Relaxed point defects in MgBi2La2 (I4/mmm)

Each is one defect in a periodic cell, named by the atoms that it adds and removes. Nearby atoms may have rearranged, and its site needn't be the most stable one. Unless it was free, the lattice is the bulk crystal's, which may come from another functional.

One La vacancy (Bi20La19Mg10), relaxed in r2SCAN:
49
Lattice="9.3757 -4.6878 0 -4.6878 -9.3757 0 11.7196 -21.0953 -14.9607" pbc="T T T"
Bi 7.034 -25.782 -12.667
Bi 11.718 -25.782 -12.669
Bi 16.411 -25.784 -12.674
Bi 16.408 -21.096 -12.652
Bi 11.721 -21.098 -12.639
La 9.376 -28.122 -12.307
La 14.068 -28.128 -12.313
La 9.379 -23.438 -12.272
La 14.058 -23.438 -12.307
La 9.378 -18.758 -12.307
La 11.72 -25.78 -9.172
La 7.033 -21.092 -9.169
La 7.031 -16.405 -9.177
La 11.721 -16.407 -9.172
La 11.721 -21.093 -9.099
Bi 4.687 -18.751 -9.072
Bi 9.376 -18.75 -9.073
Bi 14.065 -18.749 -9.071
Bi 9.377 -14.061 -9.085
Bi 9.374 -23.437 -9.048
Bi 7.025 -21.084 -5.871
Bi 7.037 -16.423 -5.875
Bi 11.731 -16.403 -5.872
Bi 7.019 -11.729 -5.871
La 9.409 -18.781 -5.793
La 4.654 -18.724 -5.793
La 4.659 -14.098 -5.791
La 9.375 -14.065 -5.812
La 4.716 -9.344 -5.778
Bi 2.344 -16.408 -5.723
La 7.03 -16.408 -2.673
La 2.345 -11.724 -2.672
La 7.031 -11.717 -2.672
La 2.346 -7.03 -2.671
Bi -0.001 -9.375 -2.303
Bi 4.668 -14.092 -2.23
Bi 4.707 -9.352 -2.222
Bi 9.347 -9.353 -2.227
Bi 4.718 -4.71 -2.227
Mg 7.026 -9.268 -0.11
Mg 4.796 -7.026 -0.114
Mg 7.041 -4.795 -0.11
Mg -0.105 -2.349 -0.114
Mg 4.69 -11.725 -0.03
Mg -2.377 -9.374 -0.01
Mg 2.374 -9.378 -0.012
Mg 0 -7.003 -0.016
Mg 2.343 -4.686 -0.032
Mg 4.687 -2.375 -0.016

One Mg vacancy (Bi20La20Mg9), relaxed in r2SCAN:
49
Lattice="9.3757 -4.6878 0 -4.6878 -9.3757 0 11.7196 -21.0953 -14.9607" pbc="T T T"
Bi 7.032 -25.765 -12.683
Bi 11.71 -25.791 -12.659
Bi 16.417 -25.774 -12.661
Bi 11.719 -21.111 -12.688
Bi 16.408 -21.093 -12.648
La 9.329 -28.133 -12.312
La 14.059 -28.128 -12.303
La 9.376 -23.439 -12.295
La 14.067 -23.439 -12.305
La 9.422 -18.745 -12.312
La 11.716 -25.782 -9.162
La 7.035 -21.093 -9.165
La 11.722 -21.104 -9.17
La 7.032 -16.406 -9.168
La 11.72 -16.394 -9.163
Bi 9.377 -23.439 -9.073
Bi 4.689 -18.756 -9.08
Bi 9.377 -18.747 -9.095
Bi 14.063 -18.749 -9.092
Bi 9.375 -14.058 -9.078
Bi 7.031 -21.091 -5.881
Bi 2.343 -16.408 -5.888
Bi 7.032 -16.413 -5.882
Bi 11.72 -16.409 -5.868
Bi 7.03 -11.724 -5.866
La 4.685 -18.754 -5.795
La 9.379 -18.753 -5.799
La 4.687 -14.077 -5.798
La 9.375 -14.065 -5.793
La 4.686 -9.367 -5.791
La 7.036 -16.407 -2.657
La 2.341 -7.032 -2.656
La 7.031 -7.032 -2.666
La 2.391 -11.713 -2.649
La 6.985 -11.726 -2.648
Bi 0.009 -14.056 -2.302
Bi 4.688 -14.082 -2.278
Bi 0 -9.378 -2.312
Bi 4.689 -9.36 -2.272
Bi 9.366 -9.384 -2.299
Mg 0.096 -11.704 0
Mg -2.388 -9.36 -0.001
Mg 2.388 -9.392 0.001
Mg 6.967 -9.41 0.001
Mg -0.096 -7.048 0
Mg 4.695 -6.999 0
Mg 2.344 -4.688 0
Mg 7.096 -4.654 -0.001
Mg -0.008 -2.377 0

One Bi vacancy (Bi19La20Mg10), relaxed in r2SCAN:
49
Lattice="9.3757 -4.6878 0 -4.6878 -9.3757 0 11.7196 -21.0953 -14.9607" pbc="T T T"
Mg 16.411 -32.92 -14.875
Mg 9.272 -30.47 -14.88
Mg 18.857 -25.778 -14.871
Mg 11.719 -23.329 -14.866
Bi 7.018 -25.811 -12.639
Bi 11.733 -25.753 -12.644
Bi 16.433 -25.791 -12.643
Bi 16.382 -21.09 -12.646
La 9.44 -28.075 -12.349
La 14.063 -28.13 -12.33
La 9.312 -23.492 -12.341
La 14.111 -23.499 -12.331
La 9.325 -18.694 -12.334
La 11.721 -25.776 -9.176
La 7.036 -21.098 -9.174
La 7.028 -16.404 -9.176
La 11.714 -16.411 -9.175
Bi 9.389 -23.43 -9.099
Bi 9.386 -18.766 -9.096
Bi 14.045 -18.764 -9.114
Bi 4.679 -18.737 -9.095
Bi 9.373 -14.062 -9.094
La 11.717 -21.099 -9.003
Bi 7.033 -21.098 -5.885
Bi 7.036 -16.409 -5.884
Bi 11.711 -16.405 -5.883
Bi 7.039 -11.713 -5.882
La 4.698 -18.758 -5.78
La 9.368 -18.748 -5.778
Bi 2.339 -16.413 -5.835
La 4.694 -14.055 -5.807
La 9.375 -14.062 -5.806
La 4.677 -9.385 -5.78
La 7.022 -16.394 -2.652
La 2.346 -7.03 -2.659
La 2.351 -11.735 -2.647
La 7.018 -11.724 -2.648
La 7.046 -7.023 -2.61
Bi 4.69 -14.061 -2.412
Bi -0.016 -9.367 -2.282
Bi 4.678 -9.396 -2.285
Bi 9.386 -9.359 -2.285
Bi 4.699 -4.695 -2.281
Mg -0.002 -11.721 -0.009
Mg 2.337 -9.394 -0.009
Mg 7.032 -9.377 -0.01
Mg -0.011 -7.025 -0.009
Mg 4.699 -7.042 0
Mg 2.349 -4.67 -0.007
